Relaxed structures from a DFT study of these cases:
- the reaction GaCl2* + F* + HCl(g) → GaCl3* + HF(g) at a top Ga atom (originally bonded to 3 N and 3 F) on GaN(0001), with three F for every four top Ga atoms
- the reaction GaCl2* + F* + SiCl4(g) → GaCl3* + SiFCl3(g) at a top Ga atom (originally bonded to 3 N and 3 F) on GaN(0001), with three F for every four top Ga atoms
- a top Ga atom (originally bonded to 3 N and 3 F) carrying 2 Cl (the surface has 2 F fewer) on GaN(0001), with three F for every four top Ga atoms
- a top Ga atom (originally bonded to 3 N and 3 F) carrying 3 Cl (the surface has 3 F fewer) on GaN(0001), with three F for every four top Ga atoms

They can include metastable forms and reference structures, such as a clean host or a free molecule. Learned potentials proposed many of the starting structures, and made any amorphous part.

A slab (Cl3F9Ga64H12N64), relaxed in r2SCAN+rVV10 with the first 76 atoms held:
152
Lattice="12.7081 0 0 -6.3541 11.0056 0 0 0 30" pbc="T T F"
H 1.577 0.924 6
H 4.777 0.924 6
H 7.931 0.924 6
H 11.131 0.924 6
H 0 3.655 6
H 6.354 3.655 6
H -1.6 6.427 6
H 1.6 6.427 6
H 4.754 6.427 6
H 7.954 6.427 6
H -3.177 9.158 6
H 3.177 9.158 6
N 1.592 0.915 7.02
N 4.763 0.915 7.02
N 7.946 0.915 7.02
N 11.117 0.915 7.02
N 0 3.672 7.02
N 3.177 3.668 6.953
N 6.354 3.672 7.02
N 9.531 3.668 6.953
N -1.585 6.418 7.02
N 1.586 6.418 7.02
N 4.769 6.418 7.02
N 7.94 6.418 7.02
N -3.177 9.175 7.02
N 0 9.171 6.953
N 3.177 9.175 7.02
N 6.354 9.171 6.953
Ga 0 1.834 7.64
Ga 6.354 1.834 7.64
Ga 3.177 1.913 7.603
Ga 9.531 1.913 7.603
Ga -1.657 4.546 7.603
Ga 1.657 4.546 7.603
Ga 4.697 4.546 7.603
Ga 8.011 4.546 7.603
Ga -3.177 7.337 7.64
Ga 3.177 7.337 7.64
Ga 0 7.416 7.603
Ga 6.354 7.416 7.603
Ga -4.834 10.049 7.603
Ga -1.52 10.049 7.603
Ga 1.52 10.049 7.603
Ga 4.834 10.049 7.603
N 0 1.834 9.559
N 3.177 1.834 9.559
N 6.354 1.834 9.559
N 9.531 1.834 9.559
N -1.589 4.586 9.559
N 1.589 4.586 9.559
N 4.766 4.586 9.559
N 7.943 4.586 9.559
N -3.177 7.337 9.559
N 0 7.337 9.559
N 3.177 7.337 9.559
N 6.354 7.337 9.559
N -4.766 10.088 9.559
N -1.589 10.088 9.559
N 1.589 10.088 9.559
N 4.766 10.088 9.559
Ga 1.589 0.917 10.197
Ga 4.766 0.917 10.197
Ga 7.943 0.917 10.197
Ga 11.12 0.917 10.197
Ga 0 3.668 10.197
Ga 3.177 3.668 10.197
Ga 6.354 3.668 10.197
Ga 9.531 3.668 10.197
Ga -1.589 6.42 10.197
Ga 1.588 6.42 10.197
Ga 4.765 6.42 10.197
Ga 7.943 6.42 10.197
Ga -3.177 9.171 10.197
Ga 0 9.171 10.197
Ga 3.177 9.171 10.197
Ga 6.354 9.171 10.197
N 7.925 0.919 12.114
N 11.1 0.91 12.13
N -0.005 3.641 12.114
N 6.344 3.696 12.14
N 9.513 3.671 12.131
N -1.584 6.408 12.137
N 1.599 6.416 12.111
N 4.766 6.437 12.149
N 0.008 9.173 12.125
N 3.176 9.161 12.129
N 6.365 9.183 12.134
N 1.594 0.93 12.18
N 4.748 0.922 12.167
N 3.191 3.649 12.167
N 7.965 6.429 12.154
N -3.163 9.157 12.153
Ga 1.578 4.58 12.737
Ga 0.018 7.334 12.747
Ga -0.031 1.821 12.798
Ga 9.505 1.835 12.764
Ga 6.354 1.856 12.755
Ga -1.586 4.556 12.753
Ga 4.756 4.611 12.816
Ga 7.938 4.594 12.808
Ga -3.15 7.328 12.828
Ga 3.16 7.336 12.8
Ga 6.372 7.353 12.785
Ga -4.752 10.087 12.801
Ga -1.57 10.08 12.789
Ga 1.596 10.095 12.755
Ga 4.763 10.077 12.766
Ga 3.176 1.835 12.89
N 1.544 4.583 14.621
N -0.117 1.811 14.735
N 9.457 1.832 14.687
N 6.374 1.893 14.663
N -1.585 4.515 14.682
N 0.037 7.343 14.662
N 3.126 7.343 14.745
N 6.397 7.38 14.719
N -4.726 10.08 14.735
N -1.529 10.063 14.739
N 1.613 10.099 14.685
N 4.743 10.063 14.705
N 7.935 4.599 14.769
N 4.743 4.66 14.786
N -3.085 7.302 14.825
N 3.193 1.829 15.008
Ga 11.007 0.873 15.346
Ga 9.525 3.65 15.333
Ga -1.45 6.32 15.26
Ga 0.08 9.15 15.342
Ga 4.904 0.882 15.372
Ga 7.888 0.885 15.375
Ga 0.043 3.662 15.379
Ga 6.327 3.698 15.361
Ga 3.093 3.793 15.43
Ga 7.967 6.435 15.39
Ga 4.758 6.527 15.361
Ga -3.135 9.176 15.375
Ga 3.162 9.166 15.379
Ga 6.346 9.24 15.39
Ga 1.443 0.919 15.481
Ga 1.564 6.353 15.46
F -0.148 5.583 16.612
F 6.276 0.323 16.675
F 1.197 2.876 16.715
F 2.858 5.299 16.709
F -6.102 10.961 16.712
F 5.99 3.398 17.076
F 9.886 3.526 17.063
F 7.862 6.52 17.145
F -3.044 9.515 17.112
Cl 9.617 0.263 17.193
Cl 4.905 8.046 17.206
Cl 1.224 8.356 17.227

A slab (Cl3F9Ga64H12N64), relaxed in r2SCAN+rVV10 with the first 76 atoms held:
152
Lattice="12.7081 0 0 -6.3541 11.0056 0 0 0 30" pbc="T T F"
H 1.577 0.924 6
H 4.777 0.924 6
H 7.931 0.924 6
H 11.131 0.924 6
H 0 3.655 6
H 6.354 3.655 6
H -1.6 6.427 6
H 1.6 6.427 6
H 4.754 6.427 6
H 7.954 6.427 6
H -3.177 9.158 6
H 3.177 9.158 6
N 1.592 0.915 7.02
N 4.763 0.915 7.02
N 7.946 0.915 7.02
N 11.117 0.915 7.02
N 0 3.672 7.02
N 3.177 3.668 6.953
N 6.354 3.672 7.02
N 9.531 3.668 6.953
N -1.585 6.418 7.02
N 1.586 6.418 7.02
N 4.769 6.418 7.02
N 7.94 6.418 7.02
N -3.177 9.175 7.02
N 0 9.171 6.953
N 3.177 9.175 7.02
N 6.354 9.171 6.953
Ga 0 1.834 7.64
Ga 6.354 1.834 7.64
Ga 3.177 1.913 7.603
Ga 9.531 1.913 7.603
Ga -1.657 4.546 7.603
Ga 1.657 4.546 7.603
Ga 4.697 4.546 7.603
Ga 8.011 4.546 7.603
Ga -3.177 7.337 7.64
Ga 3.177 7.337 7.64
Ga 0 7.416 7.603
Ga 6.354 7.416 7.603
Ga -4.834 10.049 7.603
Ga -1.52 10.049 7.603
Ga 1.52 10.049 7.603
Ga 4.834 10.049 7.603
N 0 1.834 9.559
N 3.177 1.834 9.559
N 6.354 1.834 9.559
N 9.531 1.834 9.559
N -1.589 4.586 9.559
N 1.589 4.586 9.559
N 4.766 4.586 9.559
N 7.943 4.586 9.559
N -3.177 7.337 9.559
N 0 7.337 9.559
N 3.177 7.337 9.559
N 6.354 7.337 9.559
N -4.766 10.088 9.559
N -1.589 10.088 9.559
N 1.589 10.088 9.559
N 4.766 10.088 9.559
Ga 1.589 0.917 10.197
Ga 4.766 0.917 10.197
Ga 7.943 0.917 10.197
Ga 11.12 0.917 10.197
Ga 0 3.668 10.197
Ga 3.177 3.668 10.197
Ga 6.354 3.668 10.197
Ga 9.531 3.668 10.197
Ga -1.589 6.42 10.197
Ga 1.588 6.42 10.197
Ga 4.765 6.42 10.197
Ga 7.943 6.42 10.197
Ga -3.177 9.171 10.197
Ga 0 9.171 10.197
Ga 3.177 9.171 10.197
Ga 6.354 9.171 10.197
N 7.924 0.919 12.114
N 11.1 0.909 12.13
N -0.006 3.641 12.114
N 6.343 3.696 12.139
N 9.513 3.671 12.132
N -1.584 6.406 12.137
N 1.599 6.416 12.111
N 4.766 6.439 12.149
N 0.008 9.173 12.125
N 3.176 9.162 12.13
N 6.366 9.184 12.133
N 1.595 0.93 12.179
N 4.748 0.922 12.167
N 3.19 3.649 12.167
N 7.966 6.429 12.153
N -3.162 9.157 12.153
Ga 1.578 4.58 12.737
Ga 0.018 7.333 12.746
Ga -0.031 1.82 12.797
Ga 9.504 1.835 12.764
Ga 6.354 1.857 12.755
Ga -1.586 4.555 12.755
Ga 4.756 4.612 12.815
Ga 7.937 4.595 12.807
Ga -3.149 7.327 12.828
Ga 3.16 7.336 12.801
Ga 6.372 7.354 12.785
Ga -4.751 10.086 12.8
Ga -1.57 10.08 12.789
Ga 1.596 10.095 12.755
Ga 4.763 10.076 12.766
Ga 3.176 1.835 12.891
N 1.543 4.584 14.621
N -0.116 1.806 14.734
N 9.457 1.832 14.688
N 6.374 1.896 14.663
N -1.585 4.511 14.685
N 0.037 7.342 14.661
N 3.127 7.344 14.746
N 6.399 7.381 14.718
N -4.724 10.078 14.733
N -1.528 10.064 14.74
N 1.612 10.1 14.686
N 4.745 10.061 14.704
N 7.933 4.6 14.767
N 4.741 4.662 14.783
N -3.082 7.301 14.824
N 3.193 1.83 15.006
Ga 11.007 0.871 15.341
Ga 9.52 3.651 15.333
Ga -1.448 6.318 15.265
Ga 0.079 9.148 15.341
Ga 4.905 0.883 15.373
Ga 7.886 0.887 15.372
Ga 0.044 3.657 15.374
Ga 6.325 3.701 15.361
Ga 3.093 3.795 15.432
Ga 7.967 6.435 15.389
Ga 4.761 6.529 15.36
Ga -3.134 9.174 15.375
Ga 3.161 9.167 15.38
Ga 6.348 9.24 15.394
Ga 1.444 0.915 15.478
Ga 1.564 6.353 15.459
F -0.155 5.59 16.615
F 6.274 0.332 16.677
F 1.195 2.874 16.713
F 2.855 5.295 16.71
F -6.095 10.95 16.712
F 5.967 3.414 17.074
F 9.844 3.534 17.07
F 7.865 6.525 17.144
F -3.048 9.509 17.112
Cl 9.625 0.257 17.192
Cl 4.911 8.043 17.208
Cl 1.224 8.36 17.227

A slab (Cl3F9Ga64H12N64), relaxed in r2SCAN+rVV10 with the first 76 atoms held:
152
Lattice="12.7081 0 0 -6.3541 11.0056 0 0 0 30" pbc="T T F"
H 1.577 0.924 6
H 4.777 0.924 6
H 7.931 0.924 6
H 11.131 0.924 6
H 0 3.655 6
H 6.354 3.655 6
H -1.6 6.427 6
H 1.6 6.427 6
H 4.754 6.427 6
H 7.954 6.427 6
H -3.177 9.158 6
H 3.177 9.158 6
N 1.592 0.915 7.02
N 4.763 0.915 7.02
N 7.946 0.915 7.02
N 11.117 0.915 7.02
N 0 3.672 7.02
N 3.177 3.668 6.953
N 6.354 3.672 7.02
N 9.531 3.668 6.953
N -1.585 6.418 7.02
N 1.586 6.418 7.02
N 4.769 6.418 7.02
N 7.94 6.418 7.02
N -3.177 9.175 7.02
N 0 9.171 6.953
N 3.177 9.175 7.02
N 6.354 9.171 6.953
Ga 0 1.834 7.64
Ga 6.354 1.834 7.64
Ga 3.177 1.913 7.603
Ga 9.531 1.913 7.603
Ga -1.657 4.546 7.603
Ga 1.657 4.546 7.603
Ga 4.697 4.546 7.603
Ga 8.011 4.546 7.603
Ga -3.177 7.337 7.64
Ga 3.177 7.337 7.64
Ga 0 7.416 7.603
Ga 6.354 7.416 7.603
Ga -4.834 10.049 7.603
Ga -1.52 10.049 7.603
Ga 1.52 10.049 7.603
Ga 4.834 10.049 7.603
N 0 1.834 9.559
N 3.177 1.834 9.559
N 6.354 1.834 9.559
N 9.531 1.834 9.559
N -1.589 4.586 9.559
N 1.589 4.586 9.559
N 4.766 4.586 9.559
N 7.943 4.586 9.559
N -3.177 7.337 9.559
N 0 7.337 9.559
N 3.177 7.337 9.559
N 6.354 7.337 9.559
N -4.766 10.088 9.559
N -1.589 10.088 9.559
N 1.589 10.088 9.559
N 4.766 10.088 9.559
Ga 1.589 0.917 10.197
Ga 4.766 0.917 10.197
Ga 7.943 0.917 10.197
Ga 11.12 0.917 10.197
Ga 0 3.668 10.197
Ga 3.177 3.668 10.197
Ga 6.354 3.668 10.197
Ga 9.531 3.668 10.197
Ga -1.589 6.42 10.197
Ga 1.588 6.42 10.197
Ga 4.765 6.42 10.197
Ga 7.943 6.42 10.197
Ga -3.177 9.171 10.197
Ga 0 9.171 10.197
Ga 3.177 9.171 10.197
Ga 6.354 9.171 10.197
N 7.924 0.92 12.114
N 11.1 0.91 12.131
N -0.006 3.641 12.115
N 6.343 3.697 12.138
N 9.512 3.67 12.132
N -1.583 6.406 12.137
N 1.6 6.417 12.111
N 4.766 6.438 12.149
N 0.008 9.173 12.126
N 3.176 9.162 12.13
N 6.366 9.183 12.132
N 1.595 0.93 12.18
N 4.747 0.922 12.167
N 3.19 3.649 12.167
N 7.966 6.429 12.153
N -3.161 9.156 12.153
Ga 1.578 4.58 12.736
Ga 0.018 7.333 12.746
Ga -0.031 1.82 12.799
Ga 9.504 1.835 12.765
Ga 6.353 1.858 12.753
Ga -1.587 4.555 12.755
Ga 4.754 4.612 12.817
Ga 7.937 4.595 12.807
Ga -3.148 7.327 12.829
Ga 3.161 7.337 12.801
Ga 6.373 7.354 12.784
Ga -4.751 10.086 12.799
Ga -1.57 10.08 12.79
Ga 1.596 10.095 12.755
Ga 4.764 10.077 12.765
Ga 3.175 1.835 12.891
N 1.542 4.587 14.62
N -0.115 1.807 14.738
N 9.455 1.831 14.69
N 6.372 1.897 14.66
N -1.587 4.51 14.684
N 0.037 7.34 14.661
N 3.128 7.348 14.746
N 6.399 7.38 14.716
N -4.723 10.076 14.732
N -1.526 10.064 14.742
N 1.612 10.1 14.685
N 4.748 10.062 14.703
N 7.931 4.6 14.767
N 4.739 4.663 14.786
N -3.082 7.3 14.824
N 3.193 1.83 15.007
Ga 11.007 0.872 15.343
Ga 9.519 3.651 15.334
Ga -1.448 6.316 15.267
Ga 0.08 9.146 15.341
Ga 4.905 0.884 15.373
Ga 7.882 0.887 15.37
Ga 0.043 3.66 15.376
Ga 6.323 3.701 15.36
Ga 3.088 3.795 15.436
Ga 7.968 6.435 15.389
Ga 4.761 6.53 15.361
Ga -3.133 9.173 15.375
Ga 3.163 9.172 15.379
Ga 6.35 9.238 15.394
Ga 1.446 0.911 15.477
Ga 1.567 6.357 15.456
F -0.167 5.587 16.618
F 6.283 0.339 16.676
F 1.204 2.888 16.712
F 2.85 5.301 16.711
F -6.084 10.95 16.714
F 5.967 3.404 17.072
F 9.838 3.537 17.071
F 7.864 6.526 17.143
F -3.048 9.512 17.112
Cl 9.636 0.248 17.193
Cl 4.918 8.041 17.209
Cl 1.219 8.36 17.228

A slab (Cl3F9Ga64H12N64), relaxed in r2SCAN+rVV10 with the first 76 atoms held:
152
Lattice="12.7081 0 0 -6.3541 11.0056 0 0 0 30" pbc="T T F"
H 1.577 0.924 6
H 4.777 0.924 6
H 7.931 0.924 6
H 11.131 0.924 6
H 0 3.655 6
H 6.354 3.655 6
H -1.6 6.427 6
H 1.6 6.427 6
H 4.754 6.427 6
H 7.954 6.427 6
H -3.177 9.158 6
H 3.177 9.158 6
N 1.592 0.915 7.02
N 4.763 0.915 7.02
N 7.946 0.915 7.02
N 11.117 0.915 7.02
N 0 3.672 7.02
N 3.177 3.668 6.953
N 6.354 3.672 7.02
N 9.531 3.668 6.953
N -1.585 6.418 7.02
N 1.586 6.418 7.02
N 4.769 6.418 7.02
N 7.94 6.418 7.02
N -3.177 9.175 7.02
N 0 9.171 6.953
N 3.177 9.175 7.02
N 6.354 9.171 6.953
Ga 0 1.834 7.64
Ga 6.354 1.834 7.64
Ga 3.177 1.913 7.603
Ga 9.531 1.913 7.603
Ga -1.657 4.546 7.603
Ga 1.657 4.546 7.603
Ga 4.697 4.546 7.603
Ga 8.011 4.546 7.603
Ga -3.177 7.337 7.64
Ga 3.177 7.337 7.64
Ga 0 7.416 7.603
Ga 6.354 7.416 7.603
Ga -4.834 10.049 7.603
Ga -1.52 10.049 7.603
Ga 1.52 10.049 7.603
Ga 4.834 10.049 7.603
N 0 1.834 9.559
N 3.177 1.834 9.559
N 6.354 1.834 9.559
N 9.531 1.834 9.559
N -1.589 4.586 9.559
N 1.589 4.586 9.559
N 4.766 4.586 9.559
N 7.943 4.586 9.559
N -3.177 7.337 9.559
N 0 7.337 9.559
N 3.177 7.337 9.559
N 6.354 7.337 9.559
N -4.766 10.088 9.559
N -1.589 10.088 9.559
N 1.589 10.088 9.559
N 4.766 10.088 9.559
Ga 1.589 0.917 10.197
Ga 4.766 0.917 10.197
Ga 7.943 0.917 10.197
Ga 11.12 0.917 10.197
Ga 0 3.668 10.197
Ga 3.177 3.668 10.197
Ga 6.354 3.668 10.197
Ga 9.531 3.668 10.197
Ga -1.589 6.42 10.197
Ga 1.588 6.42 10.197
Ga 4.765 6.42 10.197
Ga 7.943 6.42 10.197
Ga -3.177 9.171 10.197
Ga 0 9.171 10.197
Ga 3.177 9.171 10.197
Ga 6.354 9.171 10.197
N 7.928 0.94 12.136
N 11.108 0.901 12.134
N -0.016 3.645 12.119
N 3.191 3.646 12.142
N 9.532 3.705 12.14
N -1.558 6.406 12.107
N 1.601 6.422 12.098
N 4.75 6.417 12.14
N 7.936 6.422 12.122
N -3.16 9.168 12.139
N 0 9.19 12.132
N 3.177 9.166 12.142
N 6.362 9.184 12.15
N 1.584 0.909 12.176
N 4.757 0.922 12.192
N 6.352 3.668 12.169
Ga 9.532 1.865 12.732
Ga 1.584 4.581 12.704
Ga -3.147 7.311 12.714
Ga 0.024 7.341 12.739
Ga -0.025 1.825 12.794
Ga 6.348 1.84 12.84
Ga -1.568 4.593 12.806
Ga 4.753 4.588 12.816
Ga 7.938 4.602 12.806
Ga 3.157 7.33 12.795
Ga 6.34 7.343 12.759
Ga -4.743 10.068 12.831
Ga -1.582 10.08 12.83
Ga 1.591 10.103 12.755
Ga 4.765 10.073 12.808
Ga 3.157 1.836 12.867
N 9.533 1.91 14.647
N 1.559 4.587 14.572
N -3.1 7.221 14.602
N 0.076 7.357 14.632
N -0.1 1.822 14.738
N 3.122 7.329 14.738
N 6.323 7.339 14.685
N 1.594 10.134 14.694
N 6.372 1.837 14.843
N -1.544 4.6 14.765
N 4.738 4.597 14.779
N 7.934 4.642 14.786
N -4.685 10.026 14.792
N 4.746 10.049 14.778
N -1.568 10.051 14.813
N 3.123 1.844 14.885
Ga 7.959 6.526 15.235
Ga 8.026 0.938 15.293
Ga 11.04 0.884 15.341
Ga 9.553 3.726 15.343
Ga 0.051 9.117 15.349
Ga 1.454 0.892 15.434
Ga 4.743 0.897 15.437
Ga 0.075 3.688 15.363
Ga 6.342 3.71 15.417
Ga 3.057 3.762 15.408
Ga 1.558 6.326 15.419
Ga -1.444 6.459 15.374
Ga 4.713 6.46 15.368
Ga -3.115 8.968 15.389
Ga 3.121 9.137 15.385
Ga 6.381 9.165 15.476
F 0.083 5.65 16.624
F 8.125 7.928 16.632
F 0.308 0.018 16.744
F 1.291 2.972 16.684
F 2.941 5.321 16.661
F -1.768 7.965 16.655
F 9.701 3.716 17.106
Cl 9.539 0.498 17.204
F 4.744 0.737 17.197
F 6.263 3.935 17.166
Cl 4.98 7.997 17.235
Cl 1.401 8.554 17.212
